Relaxed surfaces of TeO3 (Im-3)

Miller indices refer to the conventional cell with roughly a = 7.3 Å. A slab's termination, or an adsorbate's site, needn't be the most stable one. Unless it was free, the lattice is the bulk crystal's, which may come from another functional.

A (211) slab (96 O and 32 Te atoms), relaxed in r2SCAN with the first 48 atoms held:
128
Lattice="10.3104 0 0 0 12.6276 0 0 0 26.1654" pbc="T T F"
O 3.601 5.848 11.05
O 3.601 12.162 11.05
O 0.983 0.033 11.333
O 0.983 6.347 11.333
Te 2.578 1.052 11.595
Te 7.733 1.052 11.595
O 5.726 4.242 11.618
O 9.74 4.176 11.571
Te 2.578 7.366 11.595
Te 7.733 7.366 11.595
O 9.74 10.49 11.571
O 5.726 10.556 11.618
O 4.172 2.072 11.856
O 4.172 8.386 11.856
O 1.554 2.571 12.139
O 1.554 8.884 12.139
O 9.327 1.639 12.469
O 9.327 7.952 12.469
O 6.709 2.072 12.844
O 7.693 5.848 12.753
O 6.709 8.386 12.844
O 7.693 12.162 12.753
Te 0 3.157 13.083
Te 5.155 3.157 13.083
Te 0 9.471 13.083
Te 5.155 9.471 13.083
O 3.601 4.242 13.321
O 3.601 10.556 13.321
O 2.618 0.466 13.412
O 2.618 6.78 13.412
O 0.983 4.675 13.697
O 0.983 10.989 13.697
O 8.756 3.743 14.026
O 8.756 10.057 14.026
O 6.139 4.242 14.309
O 6.139 10.556 14.309
O 4.584 2.072 14.548
O 4.584 8.386 14.548
O 0.571 2.137 14.594
Te 2.578 5.261 14.571
Te 7.733 5.261 14.571
O 0.571 8.451 14.594
Te 2.578 11.575 14.571
Te 7.733 11.575 14.571
O 9.327 6.281 14.832
O 9.327 12.595 14.832
O 6.709 0.466 15.115
O 6.709 6.78 15.115
O 5.304 0.489 6.675
O 8.186 8.626 7.124
Te 10.294 0.995 7.249
O 3.618 1.732 7.216
O 2.911 4.278 7.22
O 3.541 8.259 7.203
O 1.251 9.626 7.207
O 6.628 2.957 7.274
Te 5.202 7.441 7.345
O 4.727 1.089 7.59
O 1.12 2.418 7.551
O 8.73 1.581 8.045
Te 2.423 9.379 8.514
Te 2.621 3.231 8.638
O 4.566 6.151 8.559
O 0.527 6.285 8.597
Te 7.753 9.457 8.641
O 0.68 12.539 8.608
Te 7.715 3.218 8.662
O 9.312 4.147 8.705
O 5.958 8.525 8.657
O 3.916 10.432 8.745
O 9.409 10.442 8.846
O 6.811 11.022 8.794
O 6.778 4.806 9.231
O 4.283 3.657 9.552
O 2.64 1.603 9.697
O 2.64 7.935 9.733
O 1.486 4.004 9.905
O 1.551 10.41 9.928
Te 0.039 5.324 10.019
Te 5.167 5.253 10.137
Te 0.035 11.518 10.126
Te 5.155 11.59 10.061
O 8.813 0.045 10.319
O 8.727 6.377 10.321
O 7.709 2.592 10.423
O 7.859 8.896 10.435
O 6.217 0.501 10.648
O 6.092 6.811 10.763
O 4.219 5.816 15.403
O 4.093 12.126 15.517
O 2.452 3.731 15.73
O 2.601 10.036 15.742
O 1.583 6.251 15.844
O 1.498 12.582 15.846
Te 10.276 1.109 16.039
Te 5.143 7.375 16.028
Te 5.155 1.037 16.104
Te 10.272 7.304 16.146
O 8.76 2.217 16.237
O 8.824 8.623 16.26
O 7.67 4.693 16.433
O 7.671 11.025 16.469
O 6.027 8.97 16.613
O 3.532 7.822 16.934
O 0.902 2.186 17.319
O 3.499 1.606 17.371
O 6.394 2.196 17.421
Te 2.557 3.171 17.525
O 4.353 4.103 17.508
O 0.998 8.48 17.46
Te 2.596 9.41 17.503
Te 7.689 9.396 17.528
O 9.63 0.088 17.558
O 9.783 6.343 17.568
O 5.744 6.476 17.607
Te 7.888 3.249 17.651
O 1.581 11.046 18.121
O 9.191 10.21 18.614
O 5.583 11.539 18.576
Te 5.109 5.186 18.82
O 7.4 8.349 18.945
O 3.682 9.67 18.891
O 6.692 10.896 18.95
Te 0.017 11.632 18.916
O 9.059 3.001 18.958
O 2.124 4.002 19.041
O 6.769 4.368 18.962
O 5.007 12.138 19.491

A (211) slab (48 O and 16 Te atoms), relaxed in r2SCAN with the first 24 atoms held:
64
Lattice="6.3138 0 0 0 10.3104 0 0 0 25.8822" pbc="T T F"
O 3.743 1.554 10.912
O 4.675 9.327 11.242
O 0.466 7.693 11.526
O 4.242 6.709 11.618
Te 3.157 0 11.856
Te 3.157 5.155 11.856
O 2.072 3.601 12.094
O 5.848 2.618 12.185
O 1.639 0.983 12.47
O 2.571 8.756 12.799
O 2.072 6.139 13.083
Te 1.052 2.578 13.344
O 4.242 4.584 13.321
Te 1.052 7.733 13.344
O 4.176 0.571 13.367
O 0.033 9.327 13.605
O 5.848 6.709 13.889
O 0.466 4.172 14.218
O 2.571 2.537 14.503
O 0.033 1.554 14.594
Te 5.261 0 14.832
Te 5.261 5.155 14.832
O 4.176 8.756 15.07
O 1.639 7.773 15.162
O 4.138 7.483 6.187
O 0.176 4.504 7.347
O 0.065 0.507 7.356
Te 3.171 2.644 7.556
Te 3.073 7.811 7.558
O 2.373 9.519 7.584
O 1.603 6.727 7.754
O 2.76 4.324 8.247
O 4.758 2.485 8.54
Te 0.959 0.09 8.838
O 2.135 1.682 8.751
Te 0.992 5.09 8.821
O 6.254 8.743 9.086
O 3.718 7.71 9.285
O 5.819 6.161 9.449
O 0.488 3.61 9.949
O 6.273 0.977 10.2
O 2.046 5.722 10.344
O 2.126 9.769 10.282
Te 5.285 2.575 10.398
Te 5.298 7.726 10.383
O 4.228 4.155 10.618
O 3.698 6.1 15.386
O 4.737 3.602 15.778
O 4.146 0.942 16.063
O 6.291 9.704 16.339
Te 3.196 2.604 16.355
O 2.037 4.217 16.35
O 6.125 5.778 16.434
Te 3.264 7.705 16.368
O 1.405 1.705 16.815
O 2.516 9.287 17.419
Te 1.105 5.159 17.623
O 4.535 7.672 17.611
Te 1.101 0.107 17.668
O 2.043 6.737 17.719
O 3.584 2.692 18.089
O 0.511 4.458 19.127
O 6.195 10.175 19.082
O 1.286 0.543 19.515

A (100) slab (36 O and 12 Te atoms), relaxed in r2SCAN:
48
Lattice="7.2905 0 0 0 7.2905 0 0 0 25.1958" pbc="T T F"
O 5.909 2.213 7.027
O 1.382 5.078 7.027
O 2.186 0.049 8.435
O 5.104 7.242 8.435
O 3.577 2.257 8.509
O 3.713 5.033 8.509
Te 5.522 1.87 8.719
Te 1.769 5.421 8.719
Te 1.884 1.76 9.178
Te 5.407 5.531 9.178
O 0.048 1.374 9.318
O 7.242 5.917 9.318
O 1.441 3.577 9.362
O 5.85 3.713 9.362
O 5.076 1.487 10.638
O 2.214 5.804 10.638
O 2.348 1.353 10.923
O 4.943 5.937 10.923
O 1.483 3.589 12.127
O 5.807 3.702 12.127
O 0.038 1.405 12.192
O 7.252 5.886 12.192
Te 5.484 1.843 12.458
Te 1.807 5.447 12.458
Te 1.838 1.802 12.737
Te 5.452 5.489 12.737
O 3.684 2.241 13.004
O 3.607 5.05 13.004
O 5.129 0.057 13.069
O 2.162 7.234 13.069
O 5.993 2.292 14.273
O 1.298 4.999 14.273
O 1.431 2.159 14.558
O 5.86 5.132 14.558
O 5.086 0.068 15.834
O 2.205 7.222 15.834
O 3.693 2.271 15.877
O 3.597 5.019 15.877
Te 5.529 1.886 16.018
Te 1.761 5.405 16.018
Te 1.876 1.775 16.477
Te 5.414 5.515 16.477
O 7.223 1.388 16.687
O 0.068 5.903 16.687
O 5.832 3.597 16.761
O 1.459 3.694 16.761
O 2.263 1.433 18.169
O 5.027 5.858 18.169

A (110) slab (24 O and 8 Te atoms), relaxed in r2SCAN with the first 12 atoms held:
32
Lattice="6.3138 0 0 -2.1046 5.9527 0 0 0 25.1411" pbc="T T F"
O 4.176 1.511 10.731
Te 3.157 0 11.302
Te -1.052 2.976 11.302
O 0.033 4.441 11.873
O 0.033 1.75 12.285
O 2.571 5.339 12.285
O 2.571 0.944 12.856
O 4.176 3.215 12.856
O 1.639 3.306 13.839
Te 1.052 1.488 13.879
Te 3.157 4.465 13.879
O -1.639 5.623 13.92
O 1.423 1.295 7.099
O 3.463 4.18 7.099
Te 1.036 1.503 8.809
Te 3.137 4.475 8.809
O 5.792 0.369 8.862
O 2.454 2.729 9.253
O -0.116 2.799 9.632
O 1.531 5.129 9.632
O 1.598 0.542 10.348
O 4.231 4.265 10.348
O -0.478 2.01 14.882
O 2.155 5.733 14.882
O 1.944 1.248 15.572
O 3.681 3.704 15.572
O -0.034 4.489 15.668
Te -1.042 3.003 16.406
Te 1.031 5.934 16.406
O 4.216 1.483 16.911
O -0.475 3.144 18.073
O 1.086 5.352 18.073

A (301) slab (60 O and 20 Te atoms), relaxed in r2SCAN with the first 31 atoms held:
80
Lattice="7.2905 0 0 3.6453 11.5273 0 0 0 25.7873" pbc="T T F"
Te 5.468 10.375 10.755
Te 9.113 10.375 10.755
O 3.645 9.846 10.974
O 3.645 2.014 11.415
O 5.9 6.696 11.45
O 8.681 6.696 11.45
O 1.447 0.44 11.741
O 5.843 0.44 11.741
Te 1.823 2.305 11.908
Te 5.468 2.305 11.908
O 2.198 4.171 12.074
O 5.093 4.171 12.074
O 7.291 2.597 12.4
O 5.9 9.442 12.365
O 8.681 9.442 12.365
O 3.645 6.292 12.841
Te 1.823 5.764 13.06
Te 5.468 5.764 13.06
O 7.291 5.235 13.28
O 3.645 8.931 13.72
O 2.255 2.085 13.755
O 5.036 2.085 13.755
O 5.843 7.356 14.046
O 8.738 7.356 14.046
Te 5.468 9.222 14.213
Te 9.113 9.222 14.213
O 5.093 11.088 14.38
O 9.488 11.088 14.38
O 2.255 4.831 14.671
O 5.036 4.831 14.671
O 7.291 9.513 14.706
O 5.487 10.419 5.938
O 10.373 11.523 6.723
Te 1.828 0.056 7.274
O 1.399 1.877 7.264
Te 8.995 10.537 7.423
O 3.754 0.25 7.457
O 5.13 7.042 7.787
O 9.474 7.204 7.794
O 3.562 3.144 7.947
O 7.522 4.067 7.88
Te 5.528 3.519 8.446
Te 1.834 3.465 8.529
O 4.971 11.264 9.042
O 9.479 11.278 9.109
O 7.312 6.529 9.257
O 5.157 4.932 9.534
O 2.31 4.953 9.507
Te 5.447 6.936 9.54
Te 9.165 6.921 9.537
O 5.847 8.86 9.714
O 8.736 8.859 9.719
O 1.42 2.386 9.995
O 5.842 2.429 9.977
O 3.655 7.151 10.247
O 7.27 10.97 10.507
O 7.28 1.745 15.016
Te 1.797 1.167 15.338
Te 5.505 1.112 15.413
O 3.626 0.591 15.682
O 7.285 4.411 15.716
O 9.41 9.142 16.091
O 5.171 9.221 16.102
O 5.012 2.707 16.347
O 2.103 2.684 16.476
Te 5.523 4.523 16.502
Te 1.746 4.587 16.497
O 8.661 6.452 16.794
O 6.112 0.294 16.991
O 3.623 4.726 17.149
O 3.727 7.327 17.051
O 6.028 6.264 17.165
O 0.71 0.666 17.48
Te 5.425 8.031 17.59
Te 9.268 8.041 17.619
O 7.249 8.49 17.756
O 6.735 3.732 18.107
O 4.709 11.329 18.24
O 7.891 4.402 18.31
O 4.821 8.645 19.151

A (110) slab (48 O and 16 Te atoms), relaxed in r2SCAN with the first 24 atoms held:
64
Lattice="6.3138 0 0 -2.1046 11.9054 0 0 0 25.1411" pbc="T T F"
O 2.137 1.511 10.731
O 4.242 7.464 10.731
Te 3.157 0 11.302
Te 1.052 2.976 11.302
Te -1.052 5.953 11.302
Te 3.157 8.929 11.302
O -0.033 4.441 11.873
O 2.072 10.394 11.873
O -0.033 1.75 12.285
O 3.743 5.339 12.285
O 2.072 7.702 12.285
O -0.466 11.291 12.285
O 3.743 0.944 12.856
O 2.137 3.215 12.856
O -0.466 6.896 12.856
O 4.242 9.167 12.856
O 4.675 3.306 13.839
O 0.466 9.259 13.839
Te 5.261 1.488 13.879
Te 3.157 4.465 13.879
O 1.639 5.623 13.92
Te 1.052 7.441 13.879
Te -1.052 10.417 13.879
O 3.743 11.576 13.92
O 4.214 4.424 7.13
O 4.747 0.909 7.164
O 1.504 4.642 7.493
O 0.518 5.43 8.045
O 0.058 8.456 8.079
Te 3.24 4.476 8.618
O 2.917 6.475 8.654
Te -1.068 10.523 8.738
O 0.528 0.431 8.773
Te 5.187 1.526 8.77
Te 1.186 7.207 8.809
O 3.677 2.621 9.093
O -0.006 2.777 9.667
O 2.112 8.699 9.718
O 0.505 10.938 9.695
O 4.733 5.053 9.754
O 4.693 0.471 10.277
O 2.073 4.261 10.253
O 4.304 10.11 10.317
O 0.467 6.745 10.464
O 2.612 8.013 14.877
O -0.053 11.681 14.908
O 0.396 1.937 14.992
O 4.082 5.722 14.97
O 2.578 3.483 15.392
O 0.033 4.498 15.35
O 4.254 1.221 15.54
O 0.105 7.209 15.506
O -1.599 9.621 15.583
O 2.07 10.404 16.185
Te 0.962 3.197 16.382
Te -0.929 5.773 16.39
Te 3.074 0.098 16.469
Te 3.202 8.831 16.458
O 1.813 1.733 17.194
O 4.615 4.091 17.232
O 4.374 7.141 17.176
O 1.599 4.844 17.4
O 5.67 3.206 17.63
O 0.487 5.617 17.838
